Relaxed structures from a DFT study of atomic H adsorbed on Rh(111) precovered with 4.0 N per nm²

They can include metastable forms and reference structures, such as a clean host or a free molecule. Learned potentials proposed many of the starting structures, and made any amorphous part.

A slab (HN4Rh64), relaxed in rev-vdW-DF2 with the first 32 atoms held:
69
Lattice="10.7803 0 0 -5.3901 9.336 0 0 0 20" pbc="T T F"
Rh 0 1.556 6
Rh 2.695 1.556 6
Rh 5.39 1.556 6
Rh 8.085 1.556 6
Rh -1.347 3.89 6
Rh 1.347 3.89 6
Rh 4.043 3.89 6
Rh 6.738 3.89 6
Rh -2.695 6.224 6
Rh 0 6.224 6
Rh 2.695 6.224 6
Rh 5.39 6.224 6
Rh -4.043 8.558 6
Rh -1.348 8.558 6
Rh 1.348 8.558 6
Rh 4.043 8.558 6
Rh 1.347 0.778 8.2
Rh 4.043 0.778 8.2
Rh 6.738 0.778 8.2
Rh 9.433 0.778 8.2
Rh 0 3.112 8.2
Rh 2.695 3.112 8.2
Rh 5.39 3.112 8.2
Rh 8.085 3.112 8.2
Rh -1.347 5.446 8.2
Rh 1.347 5.446 8.2
Rh 4.043 5.446 8.2
Rh 6.738 5.446 8.2
Rh -2.695 7.78 8.2
Rh 0 7.78 8.2
Rh 2.695 7.78 8.2
Rh 5.39 7.78 8.2
Rh 2.691 4.67 10.328
Rh 8.082 4.67 10.329
Rh -2.692 9.333 10.333
Rh 2.686 9.333 10.333
Rh -0.003 0.016 10.384
Rh 5.387 0.012 10.396
Rh 1.357 2.336 10.367
Rh 4.039 2.332 10.367
Rh 6.745 2.334 10.367
Rh 9.427 2.334 10.368
Rh -0.002 4.686 10.385
Rh 5.386 4.684 10.386
Rh -4.034 7.004 10.369
Rh -1.351 7.002 10.377
Rh 1.353 7.005 10.377
Rh 4.036 7.002 10.369
Rh -0.004 1.608 12.53
Rh 5.385 1.62 12.533
Rh 5.386 6.276 12.534
Rh 2.69 1.568 12.608
Rh 8.085 1.569 12.607
Rh -1.317 3.862 12.615
Rh 1.305 3.86 12.621
Rh 4.071 3.86 12.624
Rh 6.694 3.859 12.628
Rh -2.71 6.225 12.607
Rh -0.004 6.25 12.55
Rh 2.705 6.224 12.608
Rh -4.088 8.532 12.627
Rh 4.076 8.531 12.622
Rh -1.349 8.548 12.659
Rh 1.335 8.546 12.664
H -0.008 7.732 13.635
N 2.644 0.023 13.683
N 8.126 0.024 13.679
N 2.687 4.659 13.658
N 8.081 4.659 13.655

A slab (HN4Rh64), relaxed in rev-vdW-DF2 with the first 32 atoms held:
69
Lattice="10.7803 0 0 -5.3901 9.336 0 0 0 20" pbc="T T F"
Rh 0 1.556 6
Rh 2.695 1.556 6
Rh 5.39 1.556 6
Rh 8.085 1.556 6
Rh -1.347 3.89 6
Rh 1.347 3.89 6
Rh 4.043 3.89 6
Rh 6.738 3.89 6
Rh -2.695 6.224 6
Rh 0 6.224 6
Rh 2.695 6.224 6
Rh 5.39 6.224 6
Rh -4.043 8.558 6
Rh -1.348 8.558 6
Rh 1.348 8.558 6
Rh 4.043 8.558 6
Rh 1.347 0.778 8.2
Rh 4.043 0.778 8.2
Rh 6.738 0.778 8.2
Rh 9.433 0.778 8.2
Rh 0 3.112 8.2
Rh 2.695 3.112 8.2
Rh 5.39 3.112 8.2
Rh 8.085 3.112 8.2
Rh -1.347 5.446 8.2
Rh 1.347 5.446 8.2
Rh 4.043 5.446 8.2
Rh 6.738 5.446 8.2
Rh -2.695 7.78 8.2
Rh 0 7.78 8.2
Rh 2.695 7.78 8.2
Rh 5.39 7.78 8.2
Rh 1.341 2.332 10.33
Rh 6.736 2.332 10.329
Rh 1.345 7.002 10.328
Rh 6.733 7.005 10.328
Rh 0.004 0.002 10.38
Rh 5.396 0 10.371
Rh 8.078 0 10.366
Rh -1.349 2.345 10.389
Rh 4.04 2.348 10.385
Rh 0.008 4.669 10.366
Rh 2.691 4.667 10.369
Rh 5.4 4.668 10.367
Rh 8.081 4.665 10.368
Rh -1.35 7.018 10.385
Rh 4.041 7.02 10.388
Rh -2.706 9.334 10.375
Rh -1.348 3.936 12.529
Rh 4.041 3.937 12.53
Rh -1.352 8.606 12.534
Rh 2.732 1.528 12.619
Rh 5.349 1.521 12.627
Rh 8.107 1.526 12.613
Rh 1.349 3.901 12.605
Rh 6.739 3.893 12.608
Rh -2.659 6.186 12.617
Rh -0.04 6.19 12.625
Rh 2.726 6.192 12.618
Rh 5.353 6.179 12.622
Rh 1.343 8.561 12.606
Rh 4.02 8.59 12.564
Rh -0.027 1.554 12.674
Rh -4.024 8.538 12.655
H 5.28 9.308 13.601
N 6.732 2.323 13.655
N 1.396 2.366 13.678
N 6.746 6.93 13.676
N 1.345 6.992 13.654

A slab (HN4Rh64), relaxed in rev-vdW-DF2 with the first 32 atoms held:
69
Lattice="10.7803 0 0 -5.3901 9.336 0 0 0 20" pbc="T T F"
Rh 0 1.556 6
Rh 2.695 1.556 6
Rh 5.39 1.556 6
Rh 8.085 1.556 6
Rh -1.347 3.89 6
Rh 1.347 3.89 6
Rh 4.043 3.89 6
Rh 6.738 3.89 6
Rh -2.695 6.224 6
Rh 0 6.224 6
Rh 2.695 6.224 6
Rh 5.39 6.224 6
Rh -4.043 8.558 6
Rh -1.348 8.558 6
Rh 1.348 8.558 6
Rh 4.043 8.558 6
Rh 1.347 0.778 8.2
Rh 4.043 0.778 8.2
Rh 6.738 0.778 8.2
Rh 9.433 0.778 8.2
Rh 0 3.112 8.2
Rh 2.695 3.112 8.2
Rh 5.39 3.112 8.2
Rh 8.085 3.112 8.2
Rh -1.347 5.446 8.2
Rh 1.347 5.446 8.2
Rh 4.043 5.446 8.2
Rh 6.738 5.446 8.2
Rh -2.695 7.78 8.2
Rh 0 7.78 8.2
Rh 2.695 7.78 8.2
Rh 5.39 7.78 8.2
Rh 8.08 0.003 10.326
Rh 2.691 4.666 10.327
Rh 8.083 4.664 10.337
Rh 2.692 0.001 10.355
Rh 5.392 0.012 10.365
Rh 10.769 0.009 10.373
Rh 1.355 2.342 10.364
Rh 4.036 2.342 10.36
Rh 6.746 2.327 10.381
Rh 9.425 2.33 10.387
Rh -0.003 4.675 10.388
Rh 5.391 4.678 10.386
Rh -4.04 6.996 10.357
Rh -1.342 6.998 10.367
Rh 1.354 6.997 10.366
Rh 4.033 7.003 10.374
Rh -0.014 6.285 12.528
Rh 5.398 6.259 12.514
Rh 0.047 1.596 12.561
Rh 8.065 1.564 12.607
Rh -1.321 3.869 12.616
Rh 1.311 3.853 12.621
Rh 4.064 3.905 12.606
Rh 6.686 3.86 12.621
Rh 2.684 6.236 12.599
Rh -2.698 6.297 12.606
Rh -4.075 8.529 12.556
Rh 1.326 8.516 12.605
Rh 2.68 1.522 12.651
Rh 5.349 1.588 12.66
Rh -1.337 8.539 12.666
Rh 4.067 8.533 12.657
H 0.111 0.059 13.582
N -2.705 4.697 13.62
N 2.687 4.675 13.653
N 2.649 9.329 13.663
N 4.012 0.77 13.767
